Relaxed crystal structures

GdAuAs2 (Cmce), relaxed in r2SCAN:
{"group": "Cmce", "cell": {"a": 5.681, "b": 5.712, "c": 20.532}, "sites": [["Gd", "8f", 0, 0.2377, 0.1163], ["Au", "8e", 0.25, 0.475, 0.25], ["As", "8d", 0.2777, 0, 0], ["As", "8f", 0, 0.2388, 0.3437]]}

BaAu2As4 (Fddd), relaxed in r2SCAN:
{"group": "Fddd", "origin": 2, "cell": {"a": 6.086, "b": 10.406, "c": 23.507}, "sites": [["Ba", "8a", 0.125, 0.125, 0.125], ["Au", "16g", 0.125, 0.125, 0.9503], ["As", "32h", 0.5042, 0.9679, 0.0502]]}

KAu2As4 (Fddd), no spin, relaxed in r2SCAN:
{"group": "Fddd", "origin": 2, "cell": {"a": 5.943, "b": 10.423, "c": 24.679}, "sites": [["K", "8a", 0.125, 0.125, 0.125], ["Au", "16g", 0.125, 0.125, 0.9511], ["As", "32h", 0.4963, 0.9698, 0.0472]]}

LiAu2As (Cmme), relaxed in r2SCAN:
{"group": "Cmme", "cell": {"a": 7.652, "b": 8.339, "c": 5.605}, "sites": [["Li", "4d", 0, 0, 0.5], ["Au", "4c", 0, 0, 0], ["Au", "4f", 0.25, 0.25, 0.5], ["As", "4g", 0, 0.25, 0.2227]]}

MgAu4As2 (R-3m), relaxed in r2SCAN:
{"group": "R-3m", "cell": {"a": 7.841, "c": 10.07}, "sites": [["Mg", "3b", 0, 0, 0.5], ["Au", "3a", 0, 0, 0], ["Au", "9e", 0.5, 0, 0], ["As", "6c", 0, 0, 0.239]]}

LiAu2As (C2), relaxed in r2SCAN:
{"group": "C2", "cell": {"a": 7.522, "b": 7.744, "c": 10.856, "beta": 92.49}, "sites": [["Li", "4c", 0.0402, 0, 0.2996], ["Li", "4c", 0.1722, 0.5405, 0.0995], ["Au", "2a", 0, 0.1874, 0], ["Au", "2a", 0, 0.814, 0], ["Au", "2b", 0, 0.2057, 0.5], ["Au", "2b", 0, 0.7642, 0.5], ["Au", "4c", 0.1799, 0.3772, 0.8082], ["Au", "4c", 0.2042, 0.375, 0.3108], ["As", "4c", 0.2252, 0.6849, 0.8648], ["As", "4c", 0.2349, 0.6858, 0.3623]]}

LiAu3As2 (Cm), no spin, relaxed in r2SCAN:
{"group": "Cm", "cell": {"a": 6.696, "b": 8.439, "c": 5.365, "beta": 113.6}, "sites": [["Li", "2a", 0, 0, 0], ["Au", "2a", 0.4254, 0, 0.3398], ["Au", "4b", 0.1663, 0.2538, 0.8198], ["As", "2a", 0.225, 0, 0.6343], ["As", "2a", 0.6008, 0, 0.0188]]}

K2Au7As4 (C2), relaxed in r2SCAN:
{"group": "C2", "cell": {"a": 8.569, "b": 7.486, "c": 10.924, "beta": 99.29}, "sites": [["K", "4c", 0.0268, 0, 0.724], ["Au", "2a", 0, 0.2019, 0], ["Au", "4c", 0.001, 0.5359, 0.7531], ["Au", "4c", 0.2414, 0.6647, 0.48], ["Au", "4c", 0.2469, 0.9423, 0.0214], ["As", "4c", 0.1169, 0.6707, 0.0807], ["As", "4c", 0.119, 0.4243, 0.5797]]}

Rb2Au7As4 (C2), relaxed in r2SCAN:
{"group": "C2", "cell": {"a": 8.543, "b": 7.558, "c": 11.239, "beta": 98.12}, "sites": [["Rb", "4c", 0.0342, 0, 0.7197], ["Au", "2a", 0, 0.1795, 0], ["Au", "4c", 0.0034, 0.5353, 0.7547], ["Au", "4c", 0.2423, 0.6965, 0.4877], ["Au", "4c", 0.2476, 0.9209, 0.0198], ["As", "4c", 0.1158, 0.652, 0.0772], ["As", "4c", 0.1176, 0.4506, 0.5765]]}

KAu3As2 (P1), no spin, relaxed in r2SCAN:
{"group": "P1", "cell": {"a": 5.745, "b": 5.715, "c": 5.676, "alpha": 76.63, "beta": 86.43, "gamma": 82.7}, "sites": [["K", "1a", 0.41, 0.39, 0.42], ["Au", "1a", 0.4343, 0.9811, 0.0424], ["Au", "1a", 0.931, 0.486, 0.0319], ["Au", "1a", 0.9393, 0.97, 0.5478], ["As", "1a", 0.0424, 0.1169, 0.8906], ["As", "1a", 0.8251, 0.842, 0.1974]]}

LiAu2As (C2), relaxed in PBE:
{"group": "C2", "cell": {"a": 7.597, "b": 7.768, "c": 10.905, "beta": 92.77}, "sites": [["Li", "4c", -0.0261, 0, 0.2204], ["Li", "4c", 0.1695, 0.534, 0.598], ["Au", "2a", 0, 0.188, 0], ["Au", "2a", 0, 0.7917, 0], ["Au", "2b", 0, 0.1833, 0.5], ["Au", "2b", 0, 0.8118, 0.5], ["Au", "4c", 0.1962, 0.3693, 0.8118], ["Au", "4c", 0.1776, 0.3676, 0.3066], ["As", "4c", 0.2287, 0.6814, 0.8657], ["As", "4c", 0.2232, 0.6793, 0.3638]]}

Rb2Au7As4 (C2), relaxed in PBE:
{"group": "C2", "cell": {"a": 8.55, "b": 7.784, "c": 11.695, "beta": 94.93}, "sites": [["Rb", "4c", 0.0317, 0, 0.7205], ["Au", "2a", 0, 0.145, 0], ["Au", "4c", 0.0043, 0.5371, 0.7526], ["Au", "4c", 0.2477, 0.7152, 0.4914], ["Au", "4c", 0.2466, 0.8876, 0.0134], ["As", "4c", 0.1135, 0.6246, 0.0726], ["As", "4c", 0.1162, 0.4699, 0.5714]]}
